Relaxed structures from a DFT study of As substituting for Si at the coincidence interface of B20 CoSi(001) with Ta-terminated WC-type TaN(0001)

They can include metastable forms and reference structures, such as a clean host or a free molecule. Learned potentials proposed many of the starting structures, and made any amorphous part.

A periodic cell (AsCo80N63Si79Ta84), relaxed in r2SCAN with the first 74 atoms held:
307
Lattice="8.7644 0 0 -4.3822 17.5288 0 -0.3116 -1.0505 22.454" pbc="T T T"
Co 3.882 3.992 0.503
Co -0.502 4.121 0.508
Co 3.947 8.681 0.545
Co -0.561 8.758 0.528
Si 7.466 1.862 0.631
Si 3.067 6.29 0.577
Si -1.336 6.476 0.585
Si 2.982 1.716 0.663
Si 3.086 10.933 0.671
Si -1.466 11.014 0.71
Co -0.606 13.179 0.732
Co -0.593 17.106 0.742
Co 4.016 17.264 0.721
Co 4.055 13.082 0.756
Si 3.081 15.164 0.82
Si 1.692 13.062 0.906
Si -1.637 15.138 0.925
Si 1.684 17.248 0.906
Si 1.688 8.6 0.998
Si 1.69 4.043 1.128
Si 6.053 4.155 1.085
Co 0.833 6.434 1.306
Co 5.19 6.435 1.349
Si 6.054 8.641 1.275
Co 0.816 10.894 1.315
Co 5.2 1.917 1.366
Co 0.803 1.946 1.489
Co 0.853 15.151 1.524
Si -2.711 17.23 1.525
Co 5.17 10.843 1.577
Si -2.705 12.961 1.594
Co -3.662 15.147 1.78
N -0.018 4.941 19.437
N -0.019 -0.039 19.543
N 2.909 -0.026 19.532
N 5.828 0.007 19.532
N 7.292 2.448 19.5
N 1.429 2.474 19.473
N 4.379 2.505 19.486
N 2.913 4.954 19.464
N 5.825 4.983 19.461
N -1.473 7.415 19.494
N 1.437 7.44 19.463
N 4.38 7.473 19.518
N 0.001 9.927 19.483
N 2.921 9.933 19.542
N -2.922 9.959 19.544
N -1.463 12.439 19.6
N 1.44 12.474 19.552
N 4.381 12.469 19.633
N -2.93 14.991 19.624
N 0.008 15.025 19.561
N 2.909 14.967 19.618
Ta -1.467 4.138 20.834
Ta 2.89 1.722 20.862
Ta 2.886 6.648 20.875
Ta -1.422 9.074 20.869
Ta 4.372 -0.806 21.004
Ta 7.263 -0.847 20.96
Ta 0.023 1.628 21.005
Ta 5.803 1.726 21.044
Ta 1.437 4.118 21.017
Ta 4.364 4.226 20.956
Ta 0.008 6.552 20.969
Ta 5.821 6.644 21.05
Ta 1.441 9.048 21.025
Ta 4.381 9.159 21.033
Ta 0.008 11.543 21.02
Ta 2.894 11.606 20.99
Ta -1.439 14.159 20.99
Ta 1.46 -0.855 21.132
Ta 1.414 14.095 21.057
Ta -2.907 11.592 21.153
Ta 4.412 14.145 21.185
Co -1.402 5.439 2.614
Co 2.99 5.401 2.644
Co 7.337 0.997 2.731
Si 3.882 3.242 2.728
Si -0.534 3.28 2.73
Si -0.494 7.732 2.707
Si 3.856 7.71 2.716
Co 2.946 9.845 2.704
Co -1.388 9.895 2.743
Co 3.017 1.013 2.819
Si -0.468 12.109 2.866
Si 3.823 12.086 2.911
Co 2.937 14.166 2.884
Si -0.487 16.394 2.944
Co -1.389 14.214 2.981
Si 3.795 16.441 2.966
Si 0.847 5.489 3.456
Si 5.239 5.486 3.471
Si 0.839 9.904 3.527
Si 0.826 1.083 3.635
Si 5.24 1.058 3.576
Co 1.733 3.226 3.596
Co 6.11 3.222 3.571
Co 1.722 7.653 3.575
Co 6.118 7.654 3.572
Si 5.229 9.885 3.623
Si 0.846 14.23 3.709
Co -2.653 12.015 3.784
Co 1.707 12.009 3.778
Si -3.558 14.24 3.823
Co -2.66 16.375 3.828
Co 1.709 16.357 3.804
Co -0.476 4.177 4.831
Co 3.928 4.17 4.832
Si -1.337 6.323 4.871
Si 3.038 6.316 4.857
Co -0.477 8.569 4.875
Co 3.909 8.554 4.883
Co 3.921 -0.213 5.04
Co 8.278 -0.213 5.042
Si 3.03 1.925 4.968
Si 7.41 1.927 4.961
Si -1.331 10.695 5.042
Si 3.028 10.681 5.031
Co -0.472 12.923 5.081
Co 3.891 12.913 5.08
Si 3.019 15.061 5.148
Si -1.347 15.072 5.159
Si 1.65 4.138 5.683
Si 6.067 4.124 5.693
Co 0.779 6.375 5.73
Co 5.189 6.379 5.727
Si 1.658 8.512 5.734
Co 0.775 1.988 5.824
Co 5.198 1.982 5.802
Si 6.067 8.508 5.762
Si 1.637 -0.255 5.902
Si 6.047 -0.275 5.896
Co 0.781 10.731 5.905
Co 5.169 10.739 5.913
Si -2.717 12.87 5.949
Si 1.663 12.864 5.935
Co -3.61 15.127 6.025
Co 0.792 15.11 6.002
Si 3.867 3.311 7.034
Co -1.388 5.439 6.998
Co 2.978 5.449 6.968
Co 2.962 1.088 7.125
Co 7.361 1.082 7.131
Si 3.874 7.679 7.093
Co 2.962 9.794 7.138
Si -0.528 3.319 7.162
Si -0.534 7.66 7.168
Co -1.4 9.789 7.16
Si -0.53 12.031 7.324
Si 3.852 12.029 7.33
Co -1.423 14.196 7.292
Co 2.97 14.189 7.289
Si -0.534 16.452 7.282
Si 3.848 16.474 7.372
Si 5.277 5.514 7.827
Si 5.218 1.181 7.943
Co 1.706 3.301 7.897
Si 0.803 5.485 7.865
Co 1.68 7.619 7.929
Si 0.785 1.184 8.026
Co 6.153 3.25 7.992
Co 6.135 7.589 8.023
Si 0.813 9.819 8.024
Si 5.257 9.852 8.017
Si 0.837 14.241 8.131
Co -2.652 11.979 8.193
Co 1.703 11.952 8.151
Si -3.568 14.272 8.154
Co 1.735 16.405 8.178
Co -2.682 16.463 8.153
Co 3.976 4.229 9.058
Si 3.031 6.318 9.199
Co 3.926 8.542 9.228
Co 3.895 -0.089 9.327
Si 3.025 2.054 9.314
Co -0.507 4.27 9.347
Co -0.496 8.512 9.413
Co 8.265 -0.023 9.541
Co 3.874 12.93 9.508
Co -0.501 12.961 9.485
Si 3.028 10.616 9.622
Si -1.377 15.184 9.609
Si -1.347 10.704 9.755
Si 3.007 15.048 9.808
Si 7.414 2.192 9.905
Si 1.962 4.272 9.94
Si -1.368 6.357 9.864
Si 6.003 4.312 10.029
Co 5.059 2.193 10.119
Co 0.937 6.27 10.077
Co 5.02 6.367 10.072
Si 1.809 8.361 10.071
Si 5.994 8.43 10.149
As 5.981 -0.055 10.246
Si 1.737 0.063 10.175
Co 0.928 2.27 10.155
Si 1.629 12.789 10.25
Co 0.846 10.517 10.288
Co 5.2 10.657 10.289
Si -2.733 12.979 10.251
Co 0.743 15.166 10.309
Co -3.538 15.274 10.329
Ta 4.344 4.148 12.11
Ta 2.897 6.622 12.129
Ta 2.899 1.588 12.162
Ta 7.319 4.054 12.244
Ta 4.328 9.136 12.229
Ta -1.446 9.242 12.23
Ta -1.456 14.165 12.25
Ta -0.019 1.521 12.278
Ta 5.846 1.599 12.34
Ta 1.397 4.135 12.303
Ta 5.875 6.643 12.289
Ta -0.043 6.657 12.276
Ta 2.928 11.632 12.254
Ta 0.002 11.746 12.313
Ta 4.357 14.074 12.334
Ta 2.943 16.557 12.287
Ta -0.029 16.666 12.301
Ta 1.458 9.222 12.39
Ta -2.94 11.659 12.443
Ta 1.481 14.167 12.421
Ta -2.969 16.589 12.443
N 1.445 2.417 13.702
N 4.363 2.452 13.678
N 5.827 4.945 13.675
N -0.036 4.989 13.735
N 2.907 4.97 13.661
N -1.473 7.513 13.734
N 1.446 7.472 13.719
N 4.375 7.471 13.703
N -0.014 -0.095 13.827
N 2.904 -0.059 13.772
N 5.828 -0.086 13.773
N 7.303 2.442 13.757
N -0.021 10.018 13.774
N 2.927 9.982 13.775
N 5.829 9.962 13.764
N -1.466 12.501 13.817
N 1.452 12.467 13.812
N -2.932 14.929 13.815
N -0.016 14.987 13.789
N 2.933 14.953 13.842
N 4.382 12.457 13.851
Ta 2.909 1.621 15.147
Ta 1.445 4.124 15.142
Ta 4.366 4.125 15.108
Ta 7.287 4.124 15.147
Ta 2.911 6.633 15.122
Ta -0.013 1.613 15.187
Ta 5.827 1.615 15.184
Ta -0.014 6.642 15.158
Ta 5.828 6.633 15.151
Ta -1.472 9.143 15.18
Ta 1.451 9.139 15.202
Ta 4.374 9.133 15.183
Ta -0.009 11.649 15.23
Ta 2.915 11.64 15.23
Ta -1.467 14.143 15.238
Ta -0.012 16.645 15.213
Ta 2.91 16.637 15.228
Ta -2.927 11.639 15.262
Ta 1.453 14.139 15.26
Ta 4.376 14.132 15.268
Ta -2.93 16.633 15.252
N 1.448 2.458 16.605
N 4.367 2.464 16.596
N 7.29 2.451 16.616
N -0.01 4.959 16.59
N 2.909 4.96 16.574
N 5.823 4.962 16.583
N -1.477 7.461 16.608
N 1.452 7.461 16.604
N 4.371 7.464 16.605
N -0.008 9.969 16.644
N -0.012 -0.054 16.671
N 2.91 -0.047 16.653
N 5.83 -0.047 16.656
N 2.918 9.968 16.654
N 5.83 9.965 16.658
N -1.47 12.476 16.697
N 1.456 12.471 16.688
N 4.375 12.471 16.712
N -2.931 14.969 16.711
N -0.011 14.98 16.688
N 2.917 14.971 16.705
Ta 2.908 1.631 18.047
Ta -1.479 4.127 18.023
Ta 1.448 4.13 18.043
Ta 4.369 4.137 18.032
Ta -0.013 6.622 18.044
Ta 2.911 6.627 18.03
Ta -0.016 1.622 18.078
Ta 5.827 1.633 18.08
Ta 5.827 6.631 18.061
Ta -1.472 9.124 18.065
Ta 1.456 9.127 18.085
Ta 4.376 9.132 18.098
Ta -0.007 11.633 18.119
Ta 2.917 11.634 18.13
Ta -1.467 14.144 18.149
Ta 1.453 14.145 18.146
Ta -2.934 16.65 18.147
Ta 2.909 16.649 18.119
Ta -0.011 16.662 18.111
Ta -2.929 11.637 18.163
Ta 4.375 14.14 18.188

A periodic cell (AsCo80N63Si79Ta84), relaxed in r2SCAN with the first 74 atoms held:
307
Lattice="8.7644 0 0 -4.3822 17.5288 0 -0.3116 -1.0505 22.454" pbc="T T T"
Co 3.882 3.992 0.503
Co -0.502 4.121 0.508
Co 3.947 8.681 0.545
Co -0.561 8.758 0.528
Si 7.466 1.862 0.631
Si 3.067 6.29 0.577
Si -1.336 6.476 0.585
Si 2.982 1.716 0.663
Si 3.086 10.933 0.671
Si -1.466 11.014 0.71
Co -0.606 13.179 0.732
Co -0.593 17.106 0.742
Co 4.016 17.264 0.721
Co 4.055 13.082 0.756
Si 3.081 15.164 0.82
Si 1.692 13.062 0.906
Si -1.637 15.138 0.925
Si 1.684 17.248 0.906
Si 1.688 8.6 0.998
Si 1.69 4.043 1.128
Si 6.053 4.155 1.085
Co 0.833 6.434 1.306
Co 5.19 6.435 1.349
Si 6.054 8.641 1.275
Co 0.816 10.894 1.315
Co 5.2 1.917 1.366
Co 0.803 1.946 1.489
Co 0.853 15.151 1.524
Si -2.711 17.23 1.525
Co 5.17 10.843 1.577
Si -2.705 12.961 1.594
Co -3.662 15.147 1.78
N -0.018 4.941 19.437
N -0.019 -0.039 19.543
N 2.909 -0.026 19.532
N 5.828 0.007 19.532
N 7.292 2.448 19.5
N 1.429 2.474 19.473
N 4.379 2.505 19.486
N 2.913 4.954 19.464
N 5.825 4.983 19.461
N -1.473 7.415 19.494
N 1.437 7.44 19.463
N 4.38 7.473 19.518
N 0.001 9.927 19.483
N 2.921 9.933 19.542
N -2.922 9.959 19.544
N -1.463 12.439 19.6
N 1.44 12.474 19.552
N 4.381 12.469 19.633
N -2.93 14.991 19.624
N 0.008 15.025 19.561
N 2.909 14.967 19.618
Ta -1.467 4.138 20.834
Ta 2.89 1.722 20.862
Ta 2.886 6.648 20.875
Ta -1.422 9.074 20.869
Ta 4.372 -0.806 21.004
Ta 7.263 -0.847 20.96
Ta 0.023 1.628 21.005
Ta 5.803 1.726 21.044
Ta 1.437 4.118 21.017
Ta 4.364 4.226 20.956
Ta 0.008 6.552 20.969
Ta 5.821 6.644 21.05
Ta 1.441 9.048 21.025
Ta 4.381 9.159 21.033
Ta 0.008 11.543 21.02
Ta 2.894 11.606 20.99
Ta -1.439 14.159 20.99
Ta 1.46 -0.855 21.132
Ta 1.414 14.095 21.057
Ta -2.907 11.592 21.153
Ta 4.412 14.145 21.185
Co -1.405 5.438 2.615
Co 2.989 5.401 2.645
Co 7.336 0.998 2.732
Si 3.881 3.242 2.729
Si -0.537 3.279 2.731
Si -0.496 7.731 2.708
Si 3.854 7.708 2.717
Co 2.944 9.844 2.704
Co -1.389 9.894 2.744
Co 3.016 1.014 2.819
Si -0.47 12.107 2.866
Si 3.822 12.085 2.909
Co 2.936 14.166 2.883
Si -0.489 16.395 2.942
Co -1.39 14.214 2.981
Si 3.794 16.442 2.964
Si 0.844 5.488 3.457
Si 5.236 5.484 3.473
Si 0.837 9.901 3.528
Si 0.825 1.084 3.635
Si 5.239 1.06 3.579
Co 1.732 3.226 3.597
Co 6.107 3.22 3.575
Co 1.72 7.651 3.577
Co 6.116 7.652 3.573
Si 5.227 9.883 3.624
Si 0.845 14.23 3.709
Co -2.655 12.013 3.784
Co 1.705 12.006 3.775
Si -3.558 14.239 3.822
Co -2.66 16.376 3.828
Co 1.708 16.359 3.801
Co -0.481 4.175 4.832
Co 3.926 4.168 4.835
Si -1.342 6.32 4.873
Si 3.035 6.314 4.859
Co -0.482 8.568 4.878
Co 3.906 8.552 4.885
Co 3.918 -0.207 5.034
Co 8.278 -0.212 5.039
Si 3.03 1.926 4.972
Si 7.405 1.925 4.965
Si -1.334 10.693 5.044
Si 3.026 10.678 5.031
Co -0.474 12.921 5.079
Co 3.891 12.909 5.075
Si 3.018 15.063 5.139
Si -1.349 15.073 5.159
Si 1.645 4.136 5.683
Si 6.061 4.117 5.699
Co 0.775 6.372 5.732
Co 5.185 6.376 5.731
Si 1.654 8.508 5.736
Co 0.772 1.987 5.823
Co 5.196 1.971 5.822
Si 6.063 8.505 5.765
Si 1.635 -0.254 5.906
Si 6.046 -0.275 5.895
Co 0.778 10.729 5.907
Co 5.167 10.737 5.914
Si -2.717 12.871 5.946
Si 1.661 12.86 5.928
Co -3.611 15.129 6.017
Co 0.788 15.109 5.996
Si 3.864 3.305 7.04
Co -1.395 5.437 7
Co 2.972 5.445 6.97
Co 2.96 1.089 7.129
Co 7.362 1.077 7.133
Si 3.867 7.675 7.098
Co 2.957 9.79 7.14
Si -0.538 3.313 7.16
Si -0.541 7.656 7.17
Co -1.404 9.789 7.166
Si -0.531 12.034 7.323
Si 3.845 12.025 7.326
Co -1.423 14.198 7.287
Co 2.97 14.188 7.265
Si -0.522 16.483 7.262
Si 3.848 16.474 7.368
Si 5.271 5.51 7.831
Co 1.697 3.3 7.894
Si 0.79 5.477 7.867
Co 1.672 7.614 7.932
Si 0.778 1.182 8.023
Si 5.241 1.156 7.994
Co 6.141 3.244 7.988
Co 6.127 7.584 8.026
Si 0.809 9.815 8.025
Si 5.249 9.847 8.019
Si 0.868 14.232 8.12
Si -3.598 14.254 8.13
Co 1.704 11.948 8.152
Co -2.66 11.98 8.187
Co 1.729 16.417 8.169
Co -2.683 16.464 8.162
Co 3.966 4.227 9.061
Si 3.022 6.316 9.204
Co 3.916 8.539 9.237
Si 3.011 2.056 9.312
Co -0.532 4.246 9.344
Co 3.887 -0.073 9.352
Co -0.501 8.503 9.412
Co 8.239 -0.041 9.544
Co 3.847 12.95 9.498
Co -0.495 12.955 9.485
Si 3.016 10.612 9.631
Si -1.354 10.691 9.732
As -1.358 15.207 9.677
Si 3.003 15.126 9.813
Si 7.371 2.132 9.925
Si 1.95 4.27 9.934
Si -1.378 6.342 9.866
Si 5.994 4.295 10.027
Co 5.04 2.18 10.129
Co 0.923 6.254 10.073
Co 5.013 6.359 10.077
Si 1.791 8.349 10.078
Si 5.984 -0.042 10.206
Si 1.688 0.119 10.189
Co 0.899 2.285 10.15
Si 5.989 8.423 10.153
Co 0.832 10.52 10.291
Co 5.192 10.652 10.288
Si 1.629 12.796 10.254
Si -2.774 12.922 10.257
Co 0.797 15.203 10.311
Co -3.559 15.255 10.326
Ta 4.343 4.151 12.111
Ta 2.894 6.626 12.13
Ta 2.908 1.589 12.157
Ta 7.322 4.052 12.238
Ta 4.33 9.138 12.235
Ta -1.445 9.244 12.229
Ta -0.019 1.517 12.275
Ta 5.85 1.589 12.329
Ta 1.399 4.137 12.303
Ta 5.874 6.645 12.291
Ta -0.042 6.663 12.274
Ta 2.926 11.634 12.256
Ta -0.001 11.749 12.316
Ta 4.355 14.073 12.336
Ta -1.465 14.161 12.257
Ta 2.932 16.562 12.276
Ta 0.004 16.676 12.299
Ta 1.46 9.226 12.393
Ta 1.486 14.171 12.428
Ta -2.965 16.591 12.442
Ta -2.94 11.653 12.458
N 1.445 2.419 13.7
N 4.364 2.452 13.674
N 5.828 4.945 13.673
N -0.035 4.991 13.732
N 2.907 4.971 13.662
N -1.473 7.514 13.734
N 1.447 7.475 13.72
N 4.375 7.471 13.705
N -0.01 -0.095 13.824
N 2.908 -0.057 13.768
N 5.831 -0.085 13.775
N 7.307 2.442 13.753
N -0.021 10.02 13.776
N 2.928 9.983 13.779
N 5.827 9.959 13.771
N -1.466 12.502 13.823
N 1.451 12.467 13.815
N -2.931 14.929 13.817
N -0.013 14.988 13.791
N 2.933 14.954 13.844
N 4.382 12.457 13.856
Ta 2.91 1.621 15.144
Ta 1.446 4.124 15.141
Ta 4.367 4.125 15.106
Ta 7.288 4.124 15.144
Ta 2.911 6.633 15.122
Ta -0.011 1.613 15.184
Ta 5.829 1.616 15.18
Ta -0.014 6.643 15.157
Ta 5.828 6.633 15.152
Ta -1.472 9.143 15.182
Ta 1.451 9.139 15.204
Ta 4.374 9.132 15.186
Ta -0.009 11.649 15.233
Ta 2.915 11.64 15.232
Ta -1.466 14.144 15.24
Ta -0.011 16.646 15.212
Ta 2.912 16.638 15.227
Ta -2.927 11.64 15.268
Ta 1.453 14.14 15.262
Ta 4.376 14.133 15.269
Ta -2.928 16.634 15.251
N 1.448 2.458 16.603
N 4.369 2.464 16.595
N 7.29 2.451 16.614
N -0.01 4.959 16.589
N 2.91 4.96 16.574
N 5.824 4.962 16.582
N -1.476 7.461 16.609
N 1.452 7.461 16.604
N 4.371 7.464 16.606
N -0.008 9.969 16.646
N -0.011 -0.054 16.67
N 2.911 -0.046 16.652
N 5.832 -0.046 16.655
N 2.918 9.968 16.656
N 5.83 9.965 16.661
N -1.469 12.477 16.7
N 1.456 12.471 16.689
N 4.375 12.472 16.714
N -2.93 14.97 16.712
N -0.011 14.98 16.689
N 2.918 14.973 16.706
Ta 2.909 1.631 18.046
Ta -1.479 4.126 18.022
Ta 1.448 4.13 18.043
Ta 4.369 4.136 18.031
Ta -0.013 6.621 18.044
Ta 2.912 6.626 18.03
Ta -0.015 1.622 18.077
Ta 5.828 1.633 18.079
Ta 5.827 6.63 18.061
Ta -1.472 9.123 18.066
Ta 1.456 9.127 18.085
Ta 4.376 9.132 18.099
Ta -0.006 11.634 18.12
Ta 2.917 11.634 18.131
Ta 1.453 14.146 18.147
Ta -2.933 16.65 18.146
Ta -0.01 16.663 18.111
Ta 2.91 16.65 18.119
Ta -2.929 11.637 18.165
Ta -1.466 14.144 18.15
Ta 4.376 14.141 18.189

A periodic cell (AsCo80N63Si79Ta84), relaxed in r2SCAN with the first 74 atoms held:
307
Lattice="8.7644 0 0 -4.3822 17.5288 0 -0.3116 -1.0505 22.454" pbc="T T T"
Co 3.882 3.992 0.503
Co -0.502 4.121 0.508
Co 3.947 8.681 0.545
Co -0.561 8.758 0.528
Si 7.466 1.862 0.631
Si 3.067 6.29 0.577
Si -1.336 6.476 0.585
Si 2.982 1.716 0.663
Si 3.086 10.933 0.671
Si -1.466 11.014 0.71
Co -0.606 13.179 0.732
Co -0.593 17.106 0.742
Co 4.016 17.264 0.721
Co 4.055 13.082 0.756
Si 3.081 15.164 0.82
Si 1.692 13.062 0.906
Si -1.637 15.138 0.925
Si 1.684 17.248 0.906
Si 1.688 8.6 0.998
Si 1.69 4.043 1.128
Si 6.053 4.155 1.085
Co 0.833 6.434 1.306
Co 5.19 6.435 1.349
Si 6.054 8.641 1.275
Co 0.816 10.894 1.315
Co 5.2 1.917 1.366
Co 0.803 1.946 1.489
Co 0.853 15.151 1.524
Si -2.711 17.23 1.525
Co 5.17 10.843 1.577
Si -2.705 12.961 1.594
Co -3.662 15.147 1.78
N -0.018 4.941 19.437
N -0.019 -0.039 19.543
N 2.909 -0.026 19.532
N 5.828 0.007 19.532
N 7.292 2.448 19.5
N 1.429 2.474 19.473
N 4.379 2.505 19.486
N 2.913 4.954 19.464
N 5.825 4.983 19.461
N -1.473 7.415 19.494
N 1.437 7.44 19.463
N 4.38 7.473 19.518
N 0.001 9.927 19.483
N 2.921 9.933 19.542
N -2.922 9.959 19.544
N -1.463 12.439 19.6
N 1.44 12.474 19.552
N 4.381 12.469 19.633
N -2.93 14.991 19.624
N 0.008 15.025 19.561
N 2.909 14.967 19.618
Ta -1.467 4.138 20.834
Ta 2.89 1.722 20.862
Ta 2.886 6.648 20.875
Ta -1.422 9.074 20.869
Ta 4.372 -0.806 21.004
Ta 7.263 -0.847 20.96
Ta 0.023 1.628 21.005
Ta 5.803 1.726 21.044
Ta 1.437 4.118 21.017
Ta 4.364 4.226 20.956
Ta 0.008 6.552 20.969
Ta 5.821 6.644 21.05
Ta 1.441 9.048 21.025
Ta 4.381 9.159 21.033
Ta 0.008 11.543 21.02
Ta 2.894 11.606 20.99
Ta -1.439 14.159 20.99
Ta 1.46 -0.855 21.132
Ta 1.414 14.095 21.057
Ta -2.907 11.592 21.153
Ta 4.412 14.145 21.185
Co -1.404 5.436 2.614
Co 2.989 5.399 2.644
Co 7.334 0.995 2.73
Si 3.881 3.239 2.728
Si -0.537 3.277 2.73
Si -0.495 7.729 2.708
Si 3.854 7.706 2.717
Co 2.944 9.841 2.704
Co -1.389 9.891 2.745
Co 3.018 1.012 2.818
Si -0.471 12.104 2.867
Si 3.82 12.081 2.91
Co 2.934 14.162 2.881
Si -0.489 16.392 2.942
Co -1.39 14.21 2.98
Si 3.792 16.44 2.962
Si 0.845 5.484 3.456
Si 5.236 5.48 3.472
Si 0.837 9.896 3.529
Si 0.824 1.08 3.632
Si 5.238 1.055 3.578
Co 1.733 3.221 3.596
Co 6.107 3.216 3.573
Co 1.721 7.647 3.578
Co 6.117 7.648 3.574
Si 5.226 9.879 3.624
Si 0.843 14.225 3.708
Co -2.655 12.008 3.785
Co 1.704 12.002 3.778
Si -3.561 14.234 3.817
Co -2.66 16.373 3.822
Co 1.706 16.354 3.798
Co -0.48 4.169 4.83
Co 3.927 4.162 4.834
Si -1.341 6.314 4.872
Si 3.036 6.308 4.861
Co 3.907 8.547 4.887
Co -0.482 8.562 4.88
Co 3.918 -0.218 5.036
Co 8.274 -0.216 5.035
Si 3.031 1.918 4.971
Si 7.405 1.92 4.962
Si -1.335 10.686 5.046
Si 3.025 10.672 5.033
Co -0.478 12.916 5.081
Co 3.888 12.905 5.077
Si 3.012 15.057 5.136
Si -1.35 15.068 5.155
Si 1.647 4.127 5.682
Si 6.061 4.109 5.696
Co 0.777 6.362 5.731
Co 5.185 6.368 5.731
Si 1.655 8.5 5.739
Co 0.773 1.978 5.82
Co 5.196 1.962 5.818
Si 6.063 8.497 5.767
Si 1.635 -0.256 5.894
Co 0.778 10.72 5.911
Co 5.166 10.729 5.917
Si -2.722 12.867 5.943
Si 1.656 12.855 5.933
Si 1.66 17.246 5.895
Co -3.616 15.132 6
Co 0.786 15.105 5.997
Si 3.864 3.293 7.037
Co -1.394 5.424 6.996
Co 2.973 5.434 6.971
Co 2.962 1.071 7.128
Co 7.362 1.07 7.129
Si 3.868 7.662 7.102
Co 2.961 9.781 7.142
Si -0.536 3.301 7.155
Si -0.539 7.638 7.165
Co -1.399 9.776 7.175
Si -0.53 12.028 7.317
Si 3.841 12.027 7.325
Co -1.433 14.198 7.29
Co 2.954 14.191 7.264
Si -0.532 16.45 7.284
Si 3.838 16.47 7.357
Si 5.272 5.494 7.829
Co 1.7 3.281 7.89
Si 0.793 5.46 7.864
Co 1.678 7.596 7.935
Si 5.243 1.144 7.988
Si 0.777 1.169 8.025
Co 6.142 3.23 7.982
Co 6.125 7.568 8.024
Si 0.82 9.801 8.026
Si 5.241 9.828 8.016
Si 0.835 14.25 8.136
Si -3.597 14.296 8.111
Co -2.695 16.462 8.146
Co 1.706 11.942 8.159
Co -2.664 11.966 8.175
Co 1.735 16.405 8.179
Co 3.97 4.211 9.058
Si 3.024 6.296 9.216
Co 3.912 8.519 9.247
Co 3.899 -0.099 9.337
Si 3.016 2.034 9.308
Co -0.527 4.221 9.338
Co -0.481 8.455 9.398
Co -0.494 12.949 9.465
Co 3.852 12.974 9.484
Co 8.248 -0.065 9.551
Si -1.33 10.597 9.631
Si 3.018 10.596 9.648
Si -1.353 15.232 9.589
Si 2.995 15.134 9.844
Si 7.379 2.112 9.922
Si 1.953 4.24 9.931
Si -1.374 6.311 9.874
Si 5.997 4.269 10.021
Co 5.042 2.163 10.123
Co 0.911 2.251 10.147
Co 0.923 6.221 10.069
Co 5.023 6.334 10.077
Si 1.782 8.322 10.09
Si 5.986 -0.051 10.207
Si 1.735 0.059 10.173
Si 5.997 8.396 10.155
Si 1.622 12.799 10.248
Co 0.827 10.515 10.289
Co 5.212 10.606 10.28
As -2.746 12.93 10.285
Co 0.743 15.199 10.312
Co -3.525 15.285 10.329
Ta 4.343 4.152 12.107
Ta 2.898 6.638 12.13
Ta 2.903 1.592 12.156
Ta 7.323 4.057 12.235
Ta 4.343 9.149 12.241
Ta -1.442 9.254 12.223
Ta -0.019 1.521 12.275
Ta 5.849 1.591 12.327
Ta 1.404 4.142 12.3
Ta -0.033 6.674 12.271
Ta 5.875 6.654 12.293
Ta 2.932 11.644 12.255
Ta 0.012 11.749 12.322
Ta 4.35 14.086 12.348
Ta -1.452 14.17 12.253
Ta 2.931 16.571 12.284
Ta -0.009 16.679 12.284
Ta 1.464 9.234 12.395
Ta 1.484 14.173 12.419
Ta -2.967 16.594 12.442
Ta -2.942 11.665 12.478
N 1.445 2.423 13.698
N 4.364 2.455 13.672
N 5.83 4.949 13.67
N -0.033 4.998 13.728
N 2.909 4.975 13.659
N -1.47 7.519 13.732
N 1.45 7.481 13.721
N 4.378 7.475 13.708
N -0.013 -0.09 13.827
N 2.906 -0.053 13.768
N 5.83 -0.081 13.772
N 7.307 2.448 13.751
N -0.02 10.023 13.777
N 2.931 9.991 13.781
N 5.829 9.966 13.773
N -1.463 12.507 13.828
N 1.454 12.472 13.817
N -2.931 14.936 13.82
N -0.016 14.992 13.783
N 2.933 14.958 13.844
N 4.379 12.465 13.865
Ta 2.91 1.625 15.143
Ta 1.446 4.128 15.139
Ta 4.368 4.128 15.105
Ta 7.289 4.128 15.142
Ta 2.913 6.636 15.123
Ta -0.011 1.617 15.184
Ta 5.828 1.619 15.179
Ta -0.012 6.646 15.156
Ta 5.83 6.636 15.152
Ta -1.47 9.147 15.181
Ta 1.453 9.143 15.205
Ta 4.375 9.136 15.188
Ta 2.916 11.645 15.236
Ta -0.008 11.653 15.234
Ta -1.466 14.149 15.24
Ta -0.011 16.65 15.209
Ta 2.911 16.642 15.228
Ta -2.926 11.644 15.274
Ta 1.454 14.144 15.26
Ta 4.377 14.138 15.273
Ta -2.929 16.639 15.251
N 1.449 2.461 16.603
N 4.369 2.466 16.594
N 7.29 2.454 16.613
N -0.01 4.961 16.588
N 2.91 4.962 16.573
N 5.824 4.964 16.581
N -1.475 7.464 16.608
N 1.453 7.463 16.604
N 4.372 7.466 16.606
N -0.007 9.971 16.647
N -0.011 -0.051 16.67
N 2.912 -0.043 16.652
N 5.831 -0.043 16.655
N 2.919 9.97 16.657
N 5.831 9.967 16.663
N -1.468 12.48 16.701
N 1.456 12.475 16.691
N 4.375 12.476 16.717
N -2.93 14.974 16.713
N -0.011 14.984 16.688
N 2.917 14.975 16.707
Ta 2.909 1.633 18.045
Ta -1.478 4.128 18.021
Ta 1.448 4.131 18.042
Ta 4.369 4.138 18.03
Ta -0.012 6.622 18.044
Ta 2.912 6.627 18.03
Ta -0.015 1.624 18.077
Ta 5.828 1.634 18.078
Ta 5.827 6.631 18.061
Ta -1.471 9.125 18.066
Ta 1.456 9.128 18.086
Ta 4.377 9.133 18.1
Ta -0.006 11.635 18.121
Ta 2.917 11.635 18.132
Ta 1.453 14.147 18.147
Ta -2.933 16.652 18.146
Ta -0.01 16.664 18.11
Ta 2.909 16.652 18.119
Ta -2.929 11.639 18.167
Ta -1.466 14.146 18.15
Ta 4.376 14.143 18.19
